Relaxed structures from a DFT study of Se on Ru's site at the top of the slip by 1/3[1-100] on (0001) in Ru (P63/mmc)

They can include metastable forms and reference structures, such as a clean host or a free molecule. Learned potentials proposed many of the starting structures, and made any amorphous part.

A guest at one site (Ru119Se), relaxed in r2SCAN with the slip held:
120
Lattice="8.1128 -4.6839 0 0 9.3679 0 0 0.8743 21.4274" pbc="T T T"
Ru 5.409 -1.561 0.989
Ru 8.112 -1.563 0.997
Ru 1.352 0.778 0.994
Ru 4.056 0.778 0.994
Ru 6.761 0.779 0.994
Ru 2.704 3.126 0.987
Ru 5.41 3.121 0.997
Ru 8.112 3.123 0.989
Ru 1.352 5.467 0.993
Ru 4.056 5.467 0.993
Ru 6.76 5.463 0.994
Ru 2.704 7.809 0.998
Ru 4.053 -0.781 3.137
Ru 6.765 -0.787 3.138
Ru 0.003 1.561 3.128
Ru 2.704 1.561 3.143
Ru 5.406 1.561 3.128
Ru 1.346 3.905 3.121
Ru 4.063 3.905 3.121
Ru 6.756 3.897 3.138
Ru 0.001 6.248 3.133
Ru 5.408 6.248 3.133
Ru 2.704 6.253 3.134
Ru 1.355 8.587 3.137
Ru 5.406 -1.558 5.246
Ru 6.764 0.774 5.243
Ru 2.704 3.157 5.205
Ru 1.352 5.461 5.245
Ru 4.057 5.461 5.245
Ru 6.758 5.458 5.243
Ru 0.002 7.81 5.246
Ru 1.345 0.772 5.257
Ru 4.064 0.772 5.257
Ru 0.012 3.117 5.265
Ru 5.396 3.117 5.265
Ru 2.704 7.812 5.267
Se 2.704 1.628 7.346
Ru 0 6.247 7.334
Ru 2.704 6.232 7.339
Ru 5.408 6.247 7.334
Ru 7.993 -3.126 7.359
Ru 4.072 -0.842 7.415
Ru 6.761 -0.79 7.355
Ru 5.529 1.558 7.359
Ru 1.317 3.949 7.396
Ru 4.092 3.949 7.396
Ru 6.761 3.894 7.355
Ru 1.337 8.526 7.415
Ru 1.346 1.652 9.642
Ru 4.063 1.652 9.642
Ru 6.754 -3.026 9.677
Ru 2.704 -0.72 9.708
Ru 5.422 -0.684 9.682
Ru 8.099 -0.684 9.674
Ru 6.767 1.658 9.677
Ru 2.704 4.012 9.677
Ru 5.422 4 9.674
Ru 8.099 4 9.682
Ru 1.354 6.342 9.663
Ru 4.055 6.342 9.663
Ru 0.011 2.431 11.747
Ru 5.397 2.431 11.747
Ru 5.407 -2.248 11.777
Ru 1.354 0.097 11.781
Ru 4.054 0.097 11.781
Ru 6.762 0.096 11.785
Ru 2.704 2.435 11.759
Ru 1.35 4.778 11.776
Ru 4.058 4.778 11.776
Ru 6.759 4.78 11.785
Ru 0.001 7.12 11.777
Ru 2.704 7.116 11.772
Ru 6.763 -3.026 13.889
Ru 2.704 -0.689 13.899
Ru 5.407 -0.686 13.889
Ru 1.356 1.657 13.895
Ru 4.052 1.657 13.895
Ru 6.759 1.658 13.889
Ru 0.001 3.994 13.891
Ru 2.704 3.992 13.886
Ru 5.407 3.994 13.891
Ru 1.352 6.339 13.891
Ru 4.057 6.339 13.891
Ru 0.001 8.682 13.889
Ru 5.409 -2.248 16.036
Ru 8.112 -2.248 16.03
Ru 1.351 0.093 16.037
Ru 4.058 0.093 16.037
Ru 6.76 0.092 16.033
Ru 2.704 2.437 16.037
Ru 5.41 2.436 16.03
Ru 1.351 4.778 16.034
Ru 4.058 4.778 16.034
Ru 6.761 4.776 16.033
Ru -0.001 7.12 16.036
Ru 2.704 7.12 16.036
Ru 6.762 -3.029 18.167
Ru 2.704 -0.686 18.169
Ru 5.408 -0.686 18.165
Ru 1.353 1.656 18.163
Ru 4.056 1.656 18.163
Ru 6.759 1.655 18.167
Ru 0.001 3.996 18.166
Ru 2.704 3.998 18.155
Ru 5.408 3.996 18.166
Ru 1.351 6.338 18.167
Ru 4.058 6.338 18.167
Ru 0 8.682 18.165
Ru 5.409 -2.247 20.29
Ru 1.352 0.093 20.289
Ru 4.056 0.093 20.289
Ru 6.763 0.092 20.289
Ru 0.002 2.436 20.284
Ru 2.704 2.438 20.302
Ru 5.406 2.436 20.284
Ru 8.112 2.437 20.29
Ru 1.353 4.776 20.287
Ru 4.056 4.776 20.287
Ru 6.759 4.776 20.289
Ru 2.704 7.122 20.282

A guest at one site (Ru119Se), relaxed in r2SCAN with the slip held:
120
Lattice="8.1128 -4.6839 0 0 9.3679 0 0 0.8743 21.4274" pbc="T T T"
Ru 5.405 -1.559 0.988
Ru 8.11 -1.557 0.983
Ru 1.352 0.779 1.005
Ru 4.059 0.78 0.982
Ru 6.759 0.779 0.984
Ru 2.707 3.127 0.983
Ru 5.412 3.125 0.988
Ru 8.108 3.12 0.981
Ru 1.352 5.462 0.989
Ru 4.059 5.463 0.984
Ru 6.758 5.464 0.982
Ru 2.709 7.804 0.981
Ru 4.051 -0.775 3.131
Ru 6.753 -0.778 3.123
Ru 0 1.562 3.088
Ru 2.704 1.562 3.088
Ru 5.408 1.561 3.129
Ru 8.108 1.556 3.119
Ru 1.352 3.9 3.127
Ru 4.064 3.906 3.123
Ru 6.766 3.909 3.131
Ru 2.709 6.24 3.119
Ru 5.41 6.245 3.129
Ru 1.352 8.585 3.09
Ru 5.412 -1.554 5.248
Ru 8.105 -1.515 5.244
Ru 5.405 3.129 5.248
Ru 8.087 3.098 5.247
Ru 2.712 3.169 5.244
Ru 1.352 5.478 5.231
Ru 2.73 7.782 5.247
Ru 4.066 0.78 5.262
Ru 6.756 0.781 5.251
Ru 4.062 5.465 5.251
Ru 6.751 5.464 5.262
Se 1.352 0.711 5.529
Ru 1.352 3.919 7.333
Ru 0.016 6.224 7.347
Ru 2.688 6.224 7.347
Ru 4.047 -0.792 7.359
Ru 6.747 -0.761 7.352
Ru 5.398 1.567 7.362
Ru 4.07 3.923 7.352
Ru 6.77 3.892 7.359
Ru 5.419 6.251 7.362
Ru 8.043 -3.065 7.453
Ru 2.774 1.618 7.453
Ru 1.352 8.47 7.472
Ru 6.746 -3.036 9.683
Ru 2.726 -0.672 9.693
Ru 5.4 -0.687 9.668
Ru 1.352 1.617 9.661
Ru 4.071 1.648 9.683
Ru 6.767 1.654 9.666
Ru 0.012 3.998 9.656
Ru 2.692 3.998 9.656
Ru 5.417 3.996 9.668
Ru 8.091 4.012 9.693
Ru 4.051 6.338 9.666
Ru 1.352 6.362 9.657
Ru 5.401 -2.247 11.777
Ru 1.352 0.095 11.782
Ru 4.064 0.098 11.788
Ru 6.765 0.089 11.762
Ru 0.003 2.436 11.772
Ru 2.701 2.436 11.772
Ru 5.416 2.437 11.777
Ru 8.111 2.434 11.772
Ru 1.352 4.778 11.76
Ru 4.052 4.773 11.762
Ru 6.753 4.782 11.788
Ru 2.706 7.118 11.772
Ru 6.762 -3.027 13.889
Ru 2.706 -0.688 13.894
Ru 5.411 -0.686 13.891
Ru 1.352 1.654 13.894
Ru 4.055 1.657 13.889
Ru 6.761 1.651 13.89
Ru 0.003 4 13.887
Ru 2.702 4 13.887
Ru 5.406 3.998 13.891
Ru 8.111 3.996 13.894
Ru 1.352 6.336 13.887
Ru 4.056 6.335 13.89
Ru 5.408 -2.249 16.032
Ru 1.352 0.092 16.03
Ru 4.057 0.094 16.034
Ru 6.762 0.093 16.032
Ru -0.001 2.436 16.03
Ru 2.705 2.436 16.03
Ru 5.409 2.435 16.032
Ru 1.352 4.779 16.033
Ru 4.055 4.777 16.032
Ru 6.761 4.778 16.034
Ru -0.001 7.12 16.032
Ru 2.705 7.12 16.032
Ru 6.764 -3.03 18.159
Ru 2.705 -0.686 18.159
Ru 5.406 -0.686 18.161
Ru 1.352 1.655 18.168
Ru 4.053 1.654 18.159
Ru 6.76 1.655 18.165
Ru 0.001 3.997 18.157
Ru 2.703 3.997 18.157
Ru 5.411 3.998 18.161
Ru 1.352 6.338 18.16
Ru 4.057 6.339 18.165
Ru -0.001 8.682 18.159
Ru 5.409 -2.248 20.281
Ru 1.352 0.094 20.285
Ru 4.053 0.096 20.291
Ru 6.76 0.093 20.278
Ru 0.002 2.436 20.285
Ru 2.702 2.436 20.285
Ru 5.409 2.436 20.281
Ru 1.352 4.775 20.292
Ru 4.057 4.777 20.278
Ru 6.764 4.78 20.291
Ru -0.001 7.118 20.279
Ru 2.705 7.118 20.279

A guest at one site (Ru119Se), relaxed in r2SCAN with the slip held:
120
Lattice="8.1128 -4.6839 0 0 9.3679 0 0 0.8743 21.4274" pbc="T T T"
Ru 5.414 -1.564 0.984
Ru 1.332 0.771 0.963
Ru 4.076 0.771 0.963
Ru 6.762 0.778 0.982
Ru -0.001 3.123 0.992
Ru 2.704 3.143 0.968
Ru 5.409 3.123 0.992
Ru 8.108 3.12 0.984
Ru 1.353 5.47 0.983
Ru 4.056 5.47 0.983
Ru 6.759 5.462 0.982
Ru 2.704 7.804 0.988
Ru 8.062 -3.107 3.141
Ru 4.071 -0.827 3.138
Ru 6.757 -0.776 3.142
Se 2.704 1.542 3.096
Ru 5.459 1.577 3.141
Ru 1.317 3.942 3.139
Ru 4.092 3.942 3.139
Ru 6.765 3.908 3.142
Ru 0 6.244 3.14
Ru 2.704 6.243 3.138
Ru 5.408 6.244 3.14
Ru 1.337 8.541 3.138
Ru 5.414 -1.565 5.269
Ru 1.346 0.774 5.292
Ru 4.062 0.774 5.292
Ru 6.764 0.775 5.27
Ru 0.003 3.125 5.265
Ru 2.704 3.13 5.284
Ru 5.405 3.125 5.265
Ru 8.108 3.119 5.269
Ru 1.355 5.473 5.268
Ru 4.053 5.473 5.268
Ru 6.757 5.459 5.27
Ru 2.704 7.809 5.261
Ru 8.1 -3.123 7.373
Ru 4.066 -0.783 7.376
Ru 6.755 -0.79 7.363
Ru 2.704 1.568 7.35
Ru 5.422 1.561 7.373
Ru 8.11 1.555 7.367
Ru 1.362 3.914 7.376
Ru 4.047 3.914 7.376
Ru 6.766 3.894 7.363
Ru 5.411 6.239 7.367
Ru 2.704 6.256 7.364
Ru 1.342 8.585 7.376
Ru 6.752 -3.025 9.674
Ru 2.704 -0.696 9.668
Ru 5.413 -0.677 9.67
Ru 1.358 1.653 9.67
Ru 4.051 1.653 9.67
Ru 6.769 1.659 9.674
Ru 0.001 3.989 9.671
Ru 2.704 3.991 9.668
Ru 5.408 3.989 9.671
Ru 8.108 4.007 9.67
Ru 1.346 6.342 9.666
Ru 4.062 6.342 9.666
Ru 5.408 -2.247 11.773
Ru 1.354 0.093 11.773
Ru 4.054 0.093 11.773
Ru 6.764 0.095 11.774
Ru 0.003 2.434 11.771
Ru 2.704 2.435 11.77
Ru 5.406 2.434 11.771
Ru 1.352 4.778 11.77
Ru 4.057 4.778 11.77
Ru 6.757 4.779 11.774
Ru 0.001 7.121 11.773
Ru 2.704 7.119 11.772
Ru 6.762 -3.028 13.888
Ru 2.704 -0.687 13.89
Ru 5.408 -0.687 13.888
Ru 1.354 1.655 13.888
Ru 4.055 1.655 13.888
Ru 6.76 1.656 13.888
Ru 0.002 3.996 13.887
Ru 2.704 3.998 13.884
Ru 5.407 3.996 13.887
Ru 1.351 6.339 13.889
Ru 4.057 6.339 13.889
Ru 0 8.681 13.888
Ru 5.409 -2.248 16.034
Ru 1.352 0.094 16.03
Ru 4.057 0.094 16.03
Ru 6.763 0.092 16.032
Ru 0.002 2.436 16.029
Ru 2.704 2.435 16.042
Ru 5.407 2.436 16.029
Ru 1.352 4.778 16.028
Ru 4.056 4.778 16.028
Ru 6.758 4.776 16.032
Ru 0 7.12 16.034
Ru 2.704 7.121 16.03
Ru 6.762 -3.029 18.161
Ru 2.704 -0.685 18.163
Ru 5.409 -0.687 18.162
Ru 1.353 1.655 18.162
Ru 4.056 1.655 18.162
Ru 6.76 1.655 18.161
Ru 0.003 3.996 18.165
Ru 2.704 3.997 18.161
Ru 5.405 3.996 18.165
Ru 1.353 6.339 18.162
Ru 4.056 6.339 18.162
Ru -0.001 8.681 18.162
Ru 5.409 -2.248 20.279
Ru 8.11 -2.246 20.28
Ru 1.355 0.09 20.282
Ru 4.054 0.09 20.282
Ru 6.764 0.092 20.285
Ru 2.704 2.438 20.302
Ru 5.412 2.438 20.28
Ru 1.348 4.778 20.28
Ru 4.06 4.778 20.28
Ru 6.757 4.775 20.285
Ru 0 7.12 20.279
Ru 2.704 7.122 20.283

A guest at one site (Ru119Se), relaxed in r2SCAN with the slip held:
120
Lattice="8.1128 -4.6839 0 0 9.3679 0 0 0.8743 21.4274" pbc="T T T"
Ru 5.413 -1.565 0.994
Ru 8.1 -1.511 0.995
Se 1.352 0.783 0.986
Ru 4.11 0.768 0.994
Ru 6.762 0.78 0.994
Ru 5.404 3.119 0.994
Ru 8.077 3.085 0.995
Ru 2.717 3.173 0.995
Ru 1.352 5.47 0.994
Ru 4.056 5.464 0.994
Ru 6.707 5.452 0.994
Ru 2.74 7.768 0.995
Ru 4.052 -0.777 3.146
Ru 6.755 -0.78 3.15
Ru 1.352 3.903 3.144
Ru 4.062 3.904 3.15
Ru 6.765 3.907 3.146
Ru 8.098 -3.116 3.171
Ru 2.719 1.568 3.171
Ru 5.413 1.564 3.152
Ru -0.001 6.242 3.152
Ru 2.705 6.242 3.152
Ru 5.404 6.248 3.152
Ru 1.352 8.566 3.176
Ru 5.405 -1.559 5.262
Ru 1.352 0.78 5.258
Ru 4.056 0.779 5.269
Ru 6.76 0.778 5.268
Ru 0.001 3.128 5.264
Ru 2.703 3.128 5.264
Ru 5.412 3.125 5.262
Ru 8.107 3.119 5.271
Ru 1.352 5.464 5.26
Ru 4.057 5.462 5.268
Ru 6.761 5.463 5.269
Ru 2.71 7.803 5.271
Ru 8.111 -3.112 7.369
Ru 4.05 -0.775 7.367
Ru 6.758 -0.784 7.366
Ru 2.706 1.572 7.369
Ru 5.41 1.558 7.365
Ru 1.352 3.902 7.355
Ru 4.059 3.9 7.366
Ru 6.768 3.909 7.367
Ru 0.001 6.24 7.367
Ru 2.704 6.24 7.367
Ru 5.407 6.242 7.365
Ru 1.352 8.582 7.37
Ru 6.759 -3.03 9.666
Ru 2.703 -0.686 9.672
Ru 5.411 -0.688 9.666
Ru 8.111 -0.687 9.664
Ru 1.352 1.643 9.667
Ru 4.058 1.654 9.666
Ru 6.761 1.659 9.67
Ru 2.706 3.997 9.664
Ru 5.406 3.996 9.666
Ru 1.352 6.344 9.666
Ru 4.056 6.343 9.67
Ru 0.001 8.682 9.672
Ru 5.41 -2.248 11.769
Ru 1.352 0.093 11.772
Ru 4.057 0.094 11.77
Ru 6.763 0.093 11.768
Ru 0.001 2.436 11.765
Ru 2.703 2.436 11.765
Ru 5.407 2.435 11.769
Ru 1.352 4.778 11.767
Ru 4.054 4.777 11.768
Ru 6.76 4.778 11.77
Ru 0 7.12 11.771
Ru 2.704 7.12 11.771
Ru 6.763 -3.03 13.883
Ru 2.705 -0.687 13.884
Ru 5.407 -0.685 13.884
Ru 1.352 1.656 13.898
Ru 4.054 1.654 13.883
Ru 6.76 1.655 13.888
Ru 0.002 3.996 13.882
Ru 2.702 3.996 13.882
Ru 5.41 3.999 13.884
Ru 8.112 3.997 13.884
Ru 1.352 6.337 13.884
Ru 4.057 6.339 13.888
Ru 5.409 -2.248 16.028
Ru 1.352 0.091 16.028
Ru 4.055 0.095 16.035
Ru 6.76 0.093 16.027
Ru 0 2.436 16.029
Ru 2.704 2.436 16.029
Ru 5.409 2.435 16.028
Ru 1.352 4.779 16.032
Ru 4.057 4.777 16.027
Ru 6.762 4.779 16.035
Ru 0 7.118 16.029
Ru 2.704 7.118 16.029
Ru 6.758 -3.032 18.154
Ru 2.71 -0.688 18.156
Ru 5.406 -0.686 18.161
Ru 1.352 1.654 18.174
Ru 4.059 1.652 18.154
Ru 6.76 1.654 18.158
Ru 0.003 4.002 18.154
Ru 2.701 4.002 18.154
Ru 5.411 3.998 18.161
Ru 8.107 3.996 18.156
Ru 1.352 6.338 18.161
Ru 4.057 6.338 18.158
Ru 5.406 -2.245 20.277
Ru 8.095 -2.239 20.256
Ru 1.352 0.074 20.257
Ru 4.054 0.095 20.288
Ru 6.756 0.094 20.278
Ru 2.722 2.445 20.256
Ru 5.411 2.439 20.277
Ru 1.352 4.777 20.284
Ru 4.061 4.778 20.278
Ru 6.763 4.779 20.288
Ru 0.002 7.115 20.277
Ru 2.702 7.115 20.277

A guest at one site (Ru119Se), relaxed in r2SCAN with the slip held:
120
Lattice="8.1128 -4.6839 0 0 9.3679 0 0 0.8743 21.4274" pbc="T T T"
Ru 5.405 -1.559 0.998
Ru 1.352 0.78 0.982
Ru 4.06 0.778 1.006
Ru 6.76 0.78 1.002
Ru 0.001 3.128 1.003
Ru 2.704 3.128 1.003
Ru 5.412 3.125 0.998
Ru 8.107 3.119 1.005
Ru 1.352 5.461 0.999
Ru 4.057 5.464 1.002
Ru 6.757 5.462 1.006
Ru 2.71 7.803 1.005
Ru 4.052 -0.78 3.14
Ru 6.76 -0.779 3.145
Ru 0.002 1.562 3.141
Ru 2.702 1.562 3.141
Ru 5.409 1.561 3.147
Ru 8.112 1.56 3.144
Ru 1.352 3.902 3.139
Ru 4.058 3.905 3.145
Ru 6.765 3.904 3.14
Ru 2.705 6.244 3.144
Ru 5.408 6.245 3.147
Ru 1.352 8.588 3.144
Ru 5.407 -1.56 5.26
Ru 8.111 -1.561 5.261
Ru 1.352 0.784 5.255
Ru 4.052 0.778 5.264
Ru 6.76 0.783 5.258
Ru 2.706 3.123 5.261
Ru 5.41 3.124 5.26
Ru 1.352 5.462 5.26
Ru 4.057 5.467 5.258
Ru 6.765 5.462 5.264
Ru 0.003 7.805 5.264
Ru 2.702 7.805 5.264
Ru 8.105 -3.118 7.367
Ru 4.056 -0.786 7.362
Ru 6.761 -0.777 7.36
Ru 2.712 1.566 7.367
Ru 5.402 1.559 7.362
Ru 1.352 3.901 7.356
Ru 4.056 3.907 7.36
Ru 6.761 3.898 7.362
Ru 0.005 6.241 7.363
Ru 2.699 6.241 7.363
Ru 5.415 6.243 7.362
Ru 1.352 8.595 7.368
Ru 6.76 -3.032 9.662
Ru 2.703 -0.684 9.662
Ru 5.407 -0.682 9.664
Ru 1.352 1.647 9.674
Ru 4.057 1.652 9.662
Ru 6.76 1.658 9.667
Ru 0 3.994 9.657
Ru 2.704 3.994 9.657
Ru 5.41 4.002 9.664
Ru 1.352 6.339 9.664
Ru 4.057 6.342 9.667
Ru 0.002 8.684 9.662
Ru 5.409 -2.247 11.765
Ru 1.352 0.091 11.77
Ru 4.056 0.095 11.769
Ru 6.762 0.093 11.763
Ru 0.002 2.434 11.766
Ru 2.702 2.434 11.766
Ru 5.408 2.436 11.765
Ru 1.352 4.78 11.765
Ru 4.056 4.777 11.763
Ru 6.762 4.779 11.769
Ru 0.001 7.119 11.766
Ru 2.704 7.119 11.766
Ru 6.758 -3.031 13.877
Ru 2.71 -0.687 13.88
Ru 5.407 -0.685 13.884
Ru 1.352 1.652 13.902
Ru 4.06 1.653 13.877
Ru 6.76 1.653 13.878
Ru 0.003 4.002 13.876
Ru 2.701 4.002 13.876
Ru 5.41 3.999 13.884
Ru 8.107 3.997 13.88
Ru 1.352 6.336 13.885
Ru 4.057 6.337 13.878
Ru 5.407 -2.246 16.022
Ru 8.094 -2.239 15.995
Ru 1.352 0.074 16
Ru 4.055 0.094 16.03
Ru 6.757 0.095 16.025
Ru 2.723 2.445 15.995
Ru 5.41 2.438 16.022
Ru 1.352 4.779 16.028
Ru 4.061 4.779 16.025
Ru 6.762 4.778 16.03
Ru 0.001 7.116 16.023
Ru 2.704 7.116 16.023
Ru 6.715 -3.042 18.165
Ru 2.738 -0.721 18.167
Ru 5.413 -0.69 18.166
Ru 8.101 -0.642 18.164
Ru 4.102 1.642 18.165
Se 1.352 1.659 18.15
Ru 6.762 1.655 18.165
Ru 2.716 4.042 18.164
Ru 5.404 3.994 18.166
Ru 8.079 3.962 18.167
Ru 1.352 6.346 18.167
Ru 4.055 6.339 18.165
Ru 5.405 -2.246 20.3
Ru 8.099 -2.241 20.324
Ru 1.352 0.078 20.324
Ru 4.055 0.095 20.294
Ru 6.756 0.096 20.298
Ru 2.718 2.443 20.324
Ru 5.412 2.438 20.3
Ru 1.352 4.778 20.292
Ru 4.061 4.78 20.298
Ru 6.762 4.779 20.294
Ru 0.001 7.114 20.301
Ru 2.704 7.114 20.301
